Relaxed structures from a DFT study of these cases:
- the reaction O-H* + MoO2Cl2 → O-MoO2Cl* + HCl on amorphous Ta2O5 with 4.7 OH per nm²
- the reaction O-H* + MoO2Cl2 → O-MoOCl2(OH)* on amorphous Ta2O5 with 4.7 OH per nm²
- MoO2Cl2 adsorbed on amorphous Ta2O5 with 4.7 OH per nm²

They can include metastable forms and reference structures, such as a clean host or a free molecule. Learned potentials proposed many of the starting structures, and made any amorphous part.

A slab (Cl2H12MoO68Ta24), relaxed in r2SCAN+rVV10 with the first 49 atoms held:
107
Lattice="11.1278 0 0 -0.443 11.4116 0 0 0 30" pbc="T T F"
H 3.724 9.519 6
H 2.882 7.387 6.176
O 2.842 9.295 6.318
O 2.924 6.495 6.567
H 0.595 9.244 6.573
H 1.854 0.684 7.546
O 0.745 9.534 7.479
H 6.773 5.905 7.679
O 9.882 7.999 7.74
O 7.698 6.181 7.752
O 4.599 10.292 7.785
O 2.536 0.328 8.125
O 4.84 5.154 8.054
Ta 2.679 9.712 8.248
Ta 3.183 6.081 8.387
O 7.596 0.341 8.471
O 9.711 10.951 8.577
H 5.228 4.592 8.747
O 1.61 5.16 8.701
O 10.525 2.332 8.774
O 10.202 5.142 8.752
Ta 9.133 6.652 8.841
O 3.209 7.957 8.753
Ta 5.841 0.005 9.033
O 1.934 2.64 8.963
Ta 10.502 9.309 9.037
O 4.866 1.625 9.154
Ta 9.224 1.087 9.33
Ta 0.372 3.85 9.551
O 7.918 2.576 9.663
O 1.227 9.526 9.707
Ta 3.028 1.444 9.814
O 8.508 8.423 9.819
O 3.427 10.754 9.916
O -0.254 7.551 10.128
O 3.652 5.792 10.381
O 8.093 5.994 10.474
O 5.946 4.169 10.618
O 5.814 10.594 10.649
Ta 7.89 4.029 10.814
O 9.86 3.814 10.904
O 9.649 0.663 11.041
O 5.704 8.032 10.97
O 10.435 9.963 11.014
O 1.763 1.004 11.234
O 3.557 2.826 11.165
O 1.224 3.877 11.188
Ta 7.494 7.897 11.373
O 2.809 8.551 11.393
Ta 0.797 8.459 11.535
Ta 4.346 4.631 11.561
Ta 4.365 9.539 11.57
Ta 0.218 0.006 12.234
O 1.242 6.734 12.372
O 7.708 9.392 12.487
O 3.756 11.207 12.509
O -0.03 2.026 12.557
O 8.032 3.437 12.558
Ta 1.965 2.711 12.712
O 10.236 8.052 12.715
O 0.983 9.985 12.725
O 5.381 5.62 12.823
Ta 10.031 3.576 12.975
O 2.95 4.603 12.985
O 9.936 5.409 12.972
O 7.683 6.802 12.995
O 4.819 9.054 13.314
O 3.577 2.276 13.67
O 9.671 11.123 13.692
O 1.628 0.865 13.773
O 0.806 3.936 13.812
Ta 1.705 5.854 13.934
Ta 3.479 0.371 14.095
Ta 9.602 6.989 14.079
Ta 8.183 10.142 14.192
O 3.017 7.167 14.29
O 6.661 11.248 14.285
Ta 6.416 5.958 14.37
O 9.472 3.178 14.773
O 6.448 4.048 14.913
O 0.129 6.573 14.894
O 8.752 8.5 14.974
O 2.944 10.023 14.973
O 5.906 7.587 15.086
Ta 4.102 8.526 15.058
O 8.248 5.723 15.173
O 4.793 0.801 15.487
O 4.681 5.52 15.582
Ta 8.009 3.703 15.831
O 2.173 5.185 15.947
Ta 6.483 0.306 16.117
O 7.415 1.947 16.246
O 7.941 10.663 16.201
O 5.246 9.766 16.317
H 1.382 5.176 16.502
O 3.565 7.641 16.789
H 5.769 9.227 16.923
H 8.306 10.157 16.932
Mo 3.863 5.306 17.116
O 4.133 3.696 17.476
O 8.341 4.274 17.596
H 3.479 8.116 17.621
O 6.419 0.152 18.036
H 7.821 4.903 18.113
Cl 5.649 6.15 18.415
H 6.859 0.777 18.617
Cl 2.273 5.779 18.808

A slab (Cl2H12MoO68Ta24), relaxed in r2SCAN+rVV10 with the first 49 atoms held:
107
Lattice="11.1278 0 0 -0.443 11.4116 0 0 0 30" pbc="T T F"
H 3.724 9.519 6
H 2.882 7.387 6.176
O 2.842 9.295 6.318
O 2.924 6.495 6.567
H 0.595 9.244 6.573
H 1.854 0.684 7.546
O 0.745 9.534 7.479
H 6.773 5.905 7.679
O 9.882 7.999 7.74
O 7.698 6.181 7.752
O 4.599 10.292 7.785
O 2.536 0.328 8.125
O 4.84 5.154 8.054
Ta 2.679 9.712 8.248
Ta 3.183 6.081 8.387
O 7.596 0.341 8.471
O 9.711 10.951 8.577
H 5.228 4.592 8.747
O 1.61 5.16 8.701
O 10.525 2.332 8.774
O 10.202 5.142 8.752
Ta 9.133 6.652 8.841
O 3.209 7.957 8.753
Ta 5.841 0.005 9.033
O 1.934 2.64 8.963
Ta 10.502 9.309 9.037
O 4.866 1.625 9.154
Ta 9.224 1.087 9.33
Ta 0.372 3.85 9.551
O 7.918 2.576 9.663
O 1.227 9.526 9.707
Ta 3.028 1.444 9.814
O 8.508 8.423 9.819
O 3.427 10.754 9.916
O -0.254 7.551 10.128
O 3.652 5.792 10.381
O 8.093 5.994 10.474
O 5.946 4.169 10.618
O 5.814 10.594 10.649
Ta 7.89 4.029 10.814
O 9.86 3.814 10.904
O 9.649 0.663 11.041
O 5.704 8.032 10.97
O 10.435 9.963 11.014
O 1.763 1.004 11.234
O 3.557 2.826 11.165
O 1.224 3.877 11.188
Ta 7.494 7.897 11.373
O 2.809 8.551 11.393
Ta 0.808 8.474 11.524
Ta 4.332 4.605 11.555
Ta 4.379 9.501 11.623
Ta 0.233 0.013 12.219
O 1.272 6.768 12.39
O 7.7 9.406 12.465
O 3.801 11.175 12.547
O -0.039 2.031 12.562
O 7.986 3.541 12.581
Ta 1.956 2.71 12.722
O 10.235 8.077 12.697
O 1.001 9.992 12.712
O 5.395 5.44 12.926
Ta 10.009 3.57 12.999
O 2.92 4.6 12.966
O 10.006 5.419 13.038
O 7.704 6.82 13.005
O 4.756 8.89 13.349
O 3.58 2.277 13.666
O 9.718 11.105 13.688
O 1.639 0.866 13.763
O 0.792 3.909 13.847
Ta 1.657 5.835 13.936
Ta 3.494 0.369 14.106
Ta 9.65 7.037 14.091
Ta 8.193 10.184 14.155
O 6.74 11.367 14.208
Ta 6.527 5.902 14.353
O 3.013 6.996 14.492
O 9.342 3.085 14.692
O 0.171 6.723 14.917
O 8.659 8.506 14.955
O 2.932 10.027 14.981
O 8.39 5.717 15.178
Ta 4.031 8.501 15.191
O 5.65 7.168 15.291
O 4.852 0.801 15.448
O 6.425 4.286 15.363
O 2.001 4.974 15.938
Ta 6.588 0.42 16.048
Ta 8.178 3.847 16.019
O 5.529 9.69 15.981
O 8.037 10.8 16.149
O 7.446 2.067 16.249
H 2.714 5.453 16.383
H 6.151 9.125 16.453
O 10.421 4.411 16.589
O 1.245 2.487 16.945
O 3.491 8.046 16.943
H 8.435 10.37 16.911
Mo 0.822 4.06 17.318
H 3.141 7.414 17.58
O 6.344 0.113 17.913
O 8.148 4.242 17.851
H 5.432 10.805 18.341
H 8.85 4.192 18.518
Cl 2.318 5.396 18.666
Cl 10.954 3.65 19.393

A slab (Cl2H12MoO68Ta24), relaxed in r2SCAN+rVV10 with the first 49 atoms held:
107
Lattice="11.1278 0 0 -0.443 11.4116 0 0 0 30" pbc="T T F"
H 3.724 9.519 6
H 2.882 7.387 6.176
O 2.842 9.295 6.318
O 2.924 6.495 6.567
H 0.595 9.244 6.573
H 1.854 0.684 7.546
O 0.745 9.534 7.479
H 6.773 5.905 7.679
O 9.882 7.999 7.74
O 7.698 6.181 7.752
O 4.599 10.292 7.785
O 2.536 0.328 8.125
O 4.84 5.154 8.054
Ta 2.679 9.712 8.248
Ta 3.183 6.081 8.387
O 7.596 0.341 8.471
O 9.711 10.951 8.577
H 5.228 4.592 8.747
O 1.61 5.16 8.701
O 10.525 2.332 8.774
O 10.202 5.142 8.752
Ta 9.133 6.652 8.841
O 3.209 7.957 8.753
Ta 5.841 0.005 9.033
O 1.934 2.64 8.963
Ta 10.502 9.309 9.037
O 4.866 1.625 9.154
Ta 9.224 1.087 9.33
Ta 0.372 3.85 9.551
O 7.918 2.576 9.663
O 1.227 9.526 9.707
Ta 3.028 1.444 9.814
O 8.508 8.423 9.819
O 3.427 10.754 9.916
O -0.254 7.551 10.128
O 3.652 5.792 10.381
O 8.093 5.994 10.474
O 5.946 4.169 10.618
O 5.814 10.594 10.649
Ta 7.89 4.029 10.814
O 9.86 3.814 10.904
O 9.649 0.663 11.041
O 5.704 8.032 10.97
O 10.435 9.963 11.014
O 1.763 1.004 11.234
O 3.557 2.826 11.165
O 1.224 3.877 11.188
Ta 7.494 7.897 11.373
O 2.809 8.551 11.393
Ta 4.325 4.613 11.552
Ta 0.797 8.424 11.556
Ta 4.366 9.523 11.573
Ta -0.224 11.407 12.229
O 1.25 6.762 12.423
O 7.704 9.391 12.478
O 3.759 11.159 12.525
O -0.044 2.036 12.558
O 8.008 3.514 12.591
Ta 1.953 2.71 12.712
O 10.226 8.082 12.728
O 0.994 9.988 12.718
O 5.373 5.536 12.859
Ta 10.027 3.588 12.996
O 2.925 4.586 12.957
O 9.984 5.423 12.995
O 7.718 6.808 12.983
O 4.852 8.989 13.334
O 3.572 2.243 13.653
O 9.674 11.112 13.688
O 1.603 0.866 13.781
O 0.803 3.912 13.859
Ta 1.716 5.809 14.03
Ta 3.446 0.343 14.089
Ta 9.644 7.01 14.1
Ta 8.171 10.155 14.186
O 6.662 11.263 14.24
Ta 6.509 5.928 14.301
O 3.024 7.17 14.28
O 9.412 3.182 14.776
O 0.144 6.631 14.93
Ta 4.066 8.531 15.034
O 8.66 8.477 14.964
O 2.889 10.001 14.983
O 8.333 5.674 15.144
O 6.3 4.245 15.201
O 5.689 7.234 15.217
O 4.774 0.756 15.46
O 2.411 5.295 15.81
Ta 8.001 3.758 15.886
Ta 6.487 0.324 16.088
O 5.394 9.667 16.116
O 7.342 2.006 16.185
O 7.954 10.73 16.192
H 2.096 4.561 16.344
H 3.185 6.691 16.611
O 3.545 7.59 16.839
H 5.937 9.161 16.751
H 8.285 10.23 16.944
O 8.521 4.198 17.625
O 6.267 0.159 17.951
Cl 5.027 5.405 18.009
H 8.037 4.614 18.346
O 6.213 8.304 18.374
H 5.294 10.962 18.484
Mo 4.669 7.642 18.648
Cl 3.413 9.616 18.846
O 4.544 7.247 20.273

A slab (Cl2H12MoO68Ta24), relaxed in r2SCAN+rVV10 with the first 49 atoms held:
107
Lattice="11.1278 0 0 -0.443 11.4116 0 0 0 30" pbc="T T F"
H 3.724 9.519 6
H 2.882 7.387 6.176
O 2.842 9.295 6.318
O 2.924 6.495 6.567
H 0.595 9.244 6.573
H 1.854 0.684 7.546
O 0.745 9.534 7.479
H 6.773 5.905 7.679
O 9.882 7.999 7.74
O 7.698 6.181 7.752
O 4.599 10.292 7.785
O 2.536 0.328 8.125
O 4.84 5.154 8.054
Ta 2.679 9.712 8.248
Ta 3.183 6.081 8.387
O 7.596 0.341 8.471
O 9.711 10.951 8.577
H 5.228 4.592 8.747
O 1.61 5.16 8.701
O 10.525 2.332 8.774
O 10.202 5.142 8.752
Ta 9.133 6.652 8.841
O 3.209 7.957 8.753
Ta 5.841 0.005 9.033
O 1.934 2.64 8.963
Ta 10.502 9.309 9.037
O 4.866 1.625 9.154
Ta 9.224 1.087 9.33
Ta 0.372 3.85 9.551
O 7.918 2.576 9.663
O 1.227 9.526 9.707
Ta 3.028 1.444 9.814
O 8.508 8.423 9.819
O 3.427 10.754 9.916
O -0.254 7.551 10.128
O 3.652 5.792 10.381
O 8.093 5.994 10.474
O 5.946 4.169 10.618
O 5.814 10.594 10.649
Ta 7.89 4.029 10.814
O 9.86 3.814 10.904
O 9.649 0.663 11.041
O 5.704 8.032 10.97
O 10.435 9.963 11.014
O 1.763 1.004 11.234
O 3.557 2.826 11.165
O 1.224 3.877 11.188
Ta 7.494 7.897 11.373
O 2.809 8.551 11.393
Ta 4.333 4.6 11.544
Ta 0.803 8.486 11.543
Ta 4.374 9.515 11.568
Ta 0.209 0.015 12.241
O 7.667 9.399 12.481
O 3.826 11.175 12.522
O -0.05 2.029 12.591
O 7.975 3.562 12.588
O 1.325 6.829 12.55
Ta 1.941 2.706 12.728
O 1.024 10.011 12.689
O 10.295 8.068 12.751
O 5.412 5.468 12.858
Ta 9.99 3.581 13.041
O 2.944 4.637 13.014
O 9.995 5.425 13.027
O 7.737 6.823 13.005
O 4.813 8.894 13.286
O 3.572 2.29 13.663
O 9.707 11.002 13.662
O 1.655 0.864 13.764
O 0.806 3.929 13.845
Ta 1.723 5.823 14.022
Ta 3.531 0.368 14.088
Ta 9.611 7.034 14.109
O 7.37 0.256 14.159
Ta 8.114 10.195 14.186
Ta 6.553 5.82 14.312
O 9.336 3.117 14.728
O 3.009 7.067 14.713
O 3.006 10.015 14.928
O 0.091 6.531 15.049
O 8.702 8.515 14.97
Ta 4.186 8.526 15.09
O 6.451 4.17 15.238
O 8.366 5.719 15.176
O 5.631 7.039 15.258
O 4.946 0.805 15.356
O 6.09 9.629 15.385
Ta 6.692 0.462 15.994
Ta 8.152 3.856 16.105
O 1.836 5.049 16.079
H 6.43 9.135 16.145
O 8.193 10.942 16.138
O 7.473 2.093 16.508
H 2.678 5.039 16.549
O 10.156 4.475 16.73
H 8.49 10.418 16.888
O 4.346 8.721 17.023
Mo 0.264 5.627 17.255
Cl 1.469 7.709 17.516
H 3.586 8.394 17.534
O 5.771 11.093 17.642
H 5.254 10.271 17.732
O 7.793 4.53 17.823
Cl 9.65 6.979 18.093
H 8.283 5.206 18.314
O 0.892 4.902 18.613

A slab (Cl2H12MoO68Ta24), relaxed in r2SCAN+rVV10 with the first 49 atoms held:
107
Lattice="11.1278 0 0 -0.443 11.4116 0 0 0 30" pbc="T T F"
H 3.724 9.519 6
H 2.882 7.387 6.176
O 2.842 9.295 6.318
O 2.924 6.495 6.567
H 0.595 9.244 6.573
H 1.854 0.684 7.546
O 0.745 9.534 7.479
H 6.773 5.905 7.679
O 9.882 7.999 7.74
O 7.698 6.181 7.752
O 4.599 10.292 7.785
O 2.536 0.328 8.125
O 4.84 5.154 8.054
Ta 2.679 9.712 8.248
Ta 3.183 6.081 8.387
O 7.596 0.341 8.471
O 9.711 10.951 8.577
H 5.228 4.592 8.747
O 1.61 5.16 8.701
O 10.525 2.332 8.774
O 10.202 5.142 8.752
Ta 9.133 6.652 8.841
O 3.209 7.957 8.753
Ta 5.841 0.005 9.033
O 1.934 2.64 8.963
Ta 10.502 9.309 9.037
O 4.866 1.625 9.154
Ta 9.224 1.087 9.33
Ta 0.372 3.85 9.551
O 7.918 2.576 9.663
O 1.227 9.526 9.707
Ta 3.028 1.444 9.814
O 8.508 8.423 9.819
O 3.427 10.754 9.916
O -0.254 7.551 10.128
O 3.652 5.792 10.381
O 8.093 5.994 10.474
O 5.946 4.169 10.618
O 5.814 10.594 10.649
Ta 7.89 4.029 10.814
O 9.86 3.814 10.904
O 9.649 0.663 11.041
O 5.704 8.032 10.97
O 10.435 9.963 11.014
O 1.763 1.004 11.234
O 3.557 2.826 11.165
O 1.224 3.877 11.188
Ta 7.494 7.897 11.373
O 2.809 8.551 11.393
Ta 4.318 4.6 11.549
Ta 0.807 8.414 11.573
Ta 4.356 9.536 11.563
Ta -0.217 11.387 12.233
O 1.303 6.83 12.523
O 7.64 9.416 12.506
O 3.789 11.23 12.49
O -0.05 2.015 12.589
O 8.002 3.521 12.588
Ta 1.946 2.728 12.717
O 10.191 8.079 12.73
O 1.003 9.979 12.719
O 2.907 4.643 12.935
O 5.4 5.436 12.899
Ta 10.028 3.588 12.982
O 9.951 5.43 12.98
O 7.69 6.84 13.016
O 4.839 9.012 13.286
O 3.584 2.346 13.665
O 9.681 10.994 13.666
O 1.67 0.873 13.762
O 0.778 3.934 13.821
Ta 3.528 0.432 14.066
Ta 1.758 5.797 14.118
Ta 9.66 6.993 14.108
Ta 8.103 10.177 14.18
O 7.497 0.334 14.255
Ta 6.516 5.873 14.329
O 2.944 7.285 14.559
O 9.399 3.175 14.764
O 0.133 6.548 14.942
O 3.079 10.158 14.978
O 8.359 5.686 15.141
O 8.717 8.508 15.076
Ta 4.156 8.575 15.078
O 5.622 7.15 15.229
O 6.362 4.251 15.345
O 4.964 0.906 15.395
O 6.156 9.76 15.439
O 2.407 5.035 15.742
Ta 6.629 0.444 16.009
Ta 8.113 3.794 15.978
H 6.436 9.217 16.218
Cl 0.135 9.777 16.16
O 8.363 10.782 16.306
H 9.453 0.084 16.395
O 7.51 2.067 16.512
H 2.908 5.367 16.488
O 4.038 8.575 16.974
Mo 9.43 8.901 17.281
O 9.895 7.277 17.435
O 8.801 4.463 17.578
H 4.017 9.277 17.628
H 9.19 5.342 17.72
O 5.818 11.186 17.738
Cl 7.157 8.341 17.859
H 6.251 10.466 18.218
O 9.731 9.624 18.762

A slab (Cl2H12MoO68Ta24), relaxed in r2SCAN+rVV10 with the first 49 atoms held:
107
Lattice="11.1278 0 0 -0.443 11.4116 0 0 0 30" pbc="T T F"
H 3.724 9.519 6
H 2.882 7.387 6.176
O 2.842 9.295 6.318
O 2.924 6.495 6.567
H 0.595 9.244 6.573
H 1.854 0.684 7.546
O 0.745 9.534 7.479
H 6.773 5.905 7.679
O 9.882 7.999 7.74
O 7.698 6.181 7.752
O 4.599 10.292 7.785
O 2.536 0.328 8.125
O 4.84 5.154 8.054
Ta 2.679 9.712 8.248
Ta 3.183 6.081 8.387
O 7.596 0.341 8.471
O 9.711 10.951 8.577
H 5.228 4.592 8.747
O 1.61 5.16 8.701
O 10.525 2.332 8.774
O 10.202 5.142 8.752
Ta 9.133 6.652 8.841
O 3.209 7.957 8.753
Ta 5.841 0.005 9.033
O 1.934 2.64 8.963
Ta 10.502 9.309 9.037
O 4.866 1.625 9.154
Ta 9.224 1.087 9.33
Ta 0.372 3.85 9.551
O 7.918 2.576 9.663
O 1.227 9.526 9.707
Ta 3.028 1.444 9.814
O 8.508 8.423 9.819
O 3.427 10.754 9.916
O -0.254 7.551 10.128
O 3.652 5.792 10.381
O 8.093 5.994 10.474
O 5.946 4.169 10.618
O 5.814 10.594 10.649
Ta 7.89 4.029 10.814
O 9.86 3.814 10.904
O 9.649 0.663 11.041
O 5.704 8.032 10.97
O 10.435 9.963 11.014
O 1.763 1.004 11.234
O 3.557 2.826 11.165
O 1.224 3.877 11.188
Ta 7.494 7.897 11.373
O 2.809 8.551 11.393
Ta 4.334 4.609 11.549
Ta 0.817 8.46 11.535
Ta 4.37 9.532 11.639
Ta 0.234 0.007 12.217
O 1.299 6.745 12.405
O -0.065 2.032 12.548
O 7.741 9.392 12.473
O 8.003 3.507 12.584
O 3.773 11.225 12.558
Ta 1.934 2.708 12.703
O 1.01 9.993 12.698
O 10.305 8.079 12.767
O 2.913 4.619 12.918
O 9.955 5.441 12.943
O 5.385 5.472 12.916
Ta 10.033 3.597 12.975
O 7.711 6.831 13.01
O 4.772 8.983 13.372
O 1.627 0.872 13.707
O 3.52 2.356 13.74
O 9.726 11.103 13.695
O 0.773 3.932 13.803
Ta 1.736 5.846 13.961
Ta 3.473 0.407 14.134
Ta 9.669 6.983 14.096
Ta 8.236 10.137 14.184
O 6.715 11.252 14.228
Ta 6.493 5.952 14.353
O 2.935 7.164 14.516
O 9.4 3.197 14.758
O 0.163 6.502 14.941
O 8.705 8.465 14.968
O 2.902 10.097 14.991
O 8.36 5.69 15.144
H 3.091 3.84 15.193
O 5.63 7.252 15.248
Ta 4.026 8.569 15.232
O 4.88 0.846 15.423
O 6.312 4.351 15.385
O 2.717 4.658 15.57
Ta 8.077 3.8 15.933
Ta 6.572 0.358 16.037
O 8.075 10.789 16.146
O 7.388 2.05 16.233
O 5.423 9.768 16.197
Cl 1.878 2.122 16.652
H 8.397 10.304 16.911
O 3.48 8.108 16.97
H 5.467 9.519 17.131
H 2.868 7.433 17.317
Mo 2.167 4.381 17.507
O 1.741 6.036 17.452
O 8.667 4.232 17.638
O 6.457 0.076 17.946
H 9.525 4.176 18.096
O 3.59 4.285 18.378
H 6.735 0.731 18.59
Cl 0.437 3.81 18.986

A slab (H12O66Ta24), relaxed in r2SCAN+rVV10 with the first 49 atoms held:
102
Lattice="11.1278 0 0 -0.443 11.4116 0 0 0 30" pbc="T T F"
H 3.724 9.519 6
H 2.882 7.387 6.176
O 2.842 9.295 6.318
O 2.924 6.495 6.567
H 0.595 9.244 6.573
H 1.854 0.684 7.546
O 0.745 9.534 7.479
H 6.773 5.905 7.679
O 9.882 7.999 7.74
O 7.698 6.181 7.752
O 4.599 10.291 7.785
O 2.536 0.328 8.125
O 4.84 5.154 8.054
Ta 2.679 9.712 8.248
Ta 3.183 6.081 8.387
O 7.596 0.341 8.471
O 9.711 10.951 8.577
H 5.228 4.593 8.747
O 1.61 5.16 8.701
O 10.525 2.332 8.774
O 10.202 5.142 8.752
Ta 9.133 6.652 8.841
O 3.209 7.957 8.753
Ta 5.841 0.005 9.033
O 1.934 2.64 8.963
Ta 10.502 9.309 9.037
O 4.866 1.625 9.154
Ta 9.224 1.087 9.33
Ta 0.371 3.85 9.551
O 7.918 2.576 9.663
O 1.227 9.525 9.707
Ta 3.028 1.444 9.814
O 8.508 8.423 9.819
O 3.427 10.754 9.916
O -0.254 7.551 10.129
O 3.652 5.793 10.381
O 8.093 5.995 10.474
O 5.946 4.169 10.618
O 5.814 10.594 10.649
Ta 7.89 4.029 10.814
O 9.86 3.814 10.904
O 9.649 0.663 11.041
O 5.704 8.032 10.97
O 10.435 9.963 11.014
O 1.763 1.004 11.234
O 3.557 2.826 11.165
O 1.224 3.877 11.188
Ta 7.494 7.897 11.373
O 2.809 8.551 11.393
Ta 4.336 4.611 11.547
Ta 0.836 8.476 11.509
Ta 4.397 9.509 11.646
Ta 0.223 0.01 12.223
O 1.21 6.696 12.272
O 7.733 9.404 12.464
O 3.735 11.214 12.511
O -0.052 2.035 12.554
O 8.012 3.53 12.589
Ta 1.958 2.692 12.726
O 10.279 8.103 12.749
O 1.009 10.002 12.71
O 5.396 5.512 12.877
Ta 10.051 3.602 12.975
O 2.952 4.576 12.981
O 9.986 5.445 12.993
O 7.733 6.836 13.003
O 4.843 9.013 13.334
O 3.523 2.252 13.734
O 9.693 11.108 13.696
O 1.583 0.857 13.758
O 0.806 3.928 13.835
Ta 1.711 5.885 13.848
Ta 3.422 0.295 14.094
Ta 9.681 7.026 14.092
O 3.033 7.156 14.105
Ta 8.19 10.152 14.168
O 6.697 11.29 14.242
Ta 6.506 5.965 14.318
O 9.398 3.17 14.739
O 0.208 6.647 14.905
O 8.673 8.479 14.971
O 2.844 10.032 15.035
O 8.346 5.677 15.159
Ta 3.93 8.452 15.249
O 6.277 4.309 15.267
O 5.643 7.226 15.264
O 4.794 0.746 15.45
Ta 8.011 3.751 15.862
O 2.413 5.316 15.907
H 3.119 4.66 15.959
Ta 6.492 0.319 16.062
O 5.389 9.679 16.14
O 7.333 2.025 16.218
O 7.973 10.734 16.18
H 2.758 6.172 16.354
H 6.055 9.095 16.522
O 3.282 7.637 16.687
H 8.385 10.312 16.937
O 8.556 4.201 17.605
H 8.979 5.014 17.891
O 6.322 0.165 17.963
H 5.444 10.878 18.454

A slab (Cl2H12MoO68Ta24), relaxed in r2SCAN+rVV10 with the first 49 atoms held:
107
Lattice="11.1278 0 0 -0.443 11.4116 0 0 0 30" pbc="T T F"
H 3.724 9.519 6
H 2.882 7.387 6.176
O 2.842 9.295 6.318
O 2.924 6.495 6.567
H 0.595 9.244 6.573
H 1.854 0.684 7.546
O 0.745 9.534 7.479
H 6.773 5.905 7.679
O 9.882 7.999 7.74
O 7.698 6.181 7.752
O 4.599 10.292 7.785
O 2.536 0.328 8.125
O 4.84 5.154 8.054
Ta 2.679 9.712 8.248
Ta 3.183 6.081 8.387
O 7.596 0.341 8.471
O 9.711 10.951 8.577
H 5.228 4.592 8.747
O 1.61 5.16 8.701
O 10.525 2.332 8.774
O 10.202 5.142 8.752
Ta 9.133 6.652 8.841
O 3.209 7.957 8.753
Ta 5.841 0.005 9.033
O 1.934 2.64 8.963
Ta 10.502 9.309 9.037
O 4.866 1.625 9.154
Ta 9.224 1.087 9.33
Ta 0.372 3.85 9.551
O 7.918 2.576 9.663
O 1.227 9.526 9.707
Ta 3.028 1.444 9.814
O 8.508 8.423 9.819
O 3.427 10.754 9.916
O -0.254 7.551 10.129
O 3.652 5.792 10.381
O 8.093 5.994 10.474
O 5.946 4.169 10.618
O 5.814 10.594 10.649
Ta 7.89 4.029 10.814
O 9.86 3.814 10.904
O 9.649 0.663 11.041
O 5.704 8.032 10.97
O 10.435 9.963 11.014
O 1.763 1.004 11.234
O 3.557 2.826 11.165
O 1.224 3.877 11.188
Ta 7.494 7.897 11.373
O 2.809 8.551 11.393
Ta 0.8 8.461 11.545
Ta 4.334 4.618 11.554
Ta 4.373 9.509 11.593
Ta 0.221 0.02 12.216
O 1.32 6.776 12.433
O -0.058 2.042 12.544
O 7.711 9.39 12.48
O 3.777 11.154 12.532
O 8.002 3.522 12.59
Ta 1.946 2.715 12.714
O 1.023 10.017 12.686
O 5.376 5.575 12.837
O 10.295 8.064 12.761
Ta 10.018 3.583 13.017
O 2.934 4.59 12.973
O 10.007 5.421 12.974
O 7.736 6.817 12.978
O 4.789 8.925 13.346
O 3.543 2.237 13.659
O 9.726 11.092 13.701
O 1.575 0.872 13.774
O 0.802 3.903 13.867
Ta 1.728 5.853 13.983
Ta 3.414 0.316 14.08
Ta 9.657 6.975 14.115
Ta 8.217 10.154 14.179
O 6.757 11.36 14.188
Ta 6.521 5.933 14.297
O 3.001 7.04 14.595
O 9.385 3.149 14.773
O 8.693 8.463 14.944
O 0.162 6.57 14.953
O 2.843 9.982 14.961
O 6.278 4.198 15.091
O 8.322 5.657 15.125
O 5.677 7.208 15.243
Ta 4.124 8.587 15.154
O 4.735 0.765 15.438
Ta 7.913 3.659 15.867
O 2.321 4.834 15.865
Ta 6.439 0.18 15.986
O 5.369 9.762 16.005
H 2.034 3.941 16.077
O 7.307 1.933 16.241
O 7.978 10.659 16.163
H 3.097 5.063 16.436
H 8.142 9.988 16.835
O 3.649 7.961 17.041
O 8.331 4.246 17.59
Cl 4.745 5.255 17.667
O 6.376 0.038 17.959
H 8.002 5.055 18.017
H 6.791 0.688 18.532
Mo 4.676 7.602 18.482
Cl 7.021 7.226 18.582
H 5.457 10.137 18.581
O 5.026 9.311 18.993
O 3.742 7.119 19.773

A slab (H12O66Ta24), relaxed in r2SCAN+rVV10 with the first 49 atoms held:
102
Lattice="11.1278 0 0 -0.443 11.4116 0 0 0 30" pbc="T T F"
H 3.724 9.519 6
H 2.882 7.387 6.176
O 2.842 9.295 6.318
O 2.924 6.495 6.567
H 0.595 9.244 6.573
H 1.854 0.684 7.546
O 0.745 9.534 7.479
H 6.773 5.905 7.679
O 9.882 7.999 7.74
O 7.698 6.181 7.752
O 4.599 10.291 7.785
O 2.536 0.328 8.125
O 4.84 5.154 8.054
Ta 2.679 9.712 8.248
Ta 3.183 6.081 8.387
O 7.596 0.341 8.471
O 9.711 10.951 8.577
H 5.228 4.593 8.747
O 1.61 5.16 8.701
O 10.525 2.332 8.774
O 10.202 5.142 8.752
Ta 9.133 6.652 8.841
O 3.209 7.957 8.753
Ta 5.841 0.005 9.033
O 1.934 2.64 8.963
Ta 10.502 9.309 9.037
O 4.866 1.625 9.154
Ta 9.224 1.087 9.33
Ta 0.371 3.85 9.551
O 7.918 2.576 9.663
O 1.227 9.525 9.707
Ta 3.028 1.444 9.814
O 8.508 8.423 9.819
O 3.427 10.754 9.916
O -0.254 7.551 10.129
O 3.652 5.793 10.381
O 8.093 5.995 10.474
O 5.946 4.169 10.618
O 5.814 10.594 10.649
Ta 7.89 4.029 10.814
O 9.86 3.814 10.904
O 9.649 0.663 11.041
O 5.704 8.032 10.97
O 10.435 9.963 11.014
O 1.763 1.004 11.234
O 3.557 2.826 11.165
O 1.224 3.877 11.188
Ta 7.494 7.897 11.373
O 2.809 8.551 11.393
Ta 4.321 4.603 11.542
Ta 0.831 8.48 11.535
Ta 4.38 9.523 11.607
Ta 0.214 0.006 12.236
O 1.369 6.814 12.513
O 7.691 9.389 12.494
O 3.803 11.263 12.486
O -0.058 2.038 12.579
O 8.004 3.552 12.599
Ta 1.934 2.711 12.723
O 1.029 10.006 12.684
O 10.328 8.064 12.774
O 2.921 4.644 12.93
O 5.412 5.46 12.876
Ta 10.026 3.608 12.99
O 9.991 5.439 12.988
O 7.749 6.831 13.019
O 4.79 8.973 13.296
O 1.64 0.863 13.72
O 9.719 10.996 13.671
O 3.469 2.376 13.844
O 0.8 3.937 13.848
Ta 1.745 5.865 14.028
Ta 3.508 0.352 14.079
Ta 9.667 7.024 14.125
O 7.403 0.247 14.169
Ta 8.134 10.176 14.2
Ta 6.545 5.876 14.303
O 9.382 3.142 14.764
O 2.921 7.089 14.839
O 2.945 10.082 14.93
O 0.156 6.513 14.988
O 8.743 8.497 15.006
H 3.175 3.744 15.186
O 8.37 5.662 15.183
O 5.61 7.072 15.249
Ta 4.143 8.562 15.243
O 4.967 0.804 15.311
O 6.341 4.222 15.272
O 6.138 9.631 15.374
O 2.781 4.536 15.616
Ta 8.07 3.747 15.947
Ta 6.659 0.389 15.989
H 3.502 4.996 16.063
H 6.44 9.14 16.151
O 8.212 10.953 16.161
O 7.378 2.074 16.52
H 8.509 10.427 16.908
O 4.226 8.757 16.992
O 8.692 4.318 17.629
O 5.68 11.002 17.608
H 5.123 10.189 17.667
H 9.057 5.174 17.863
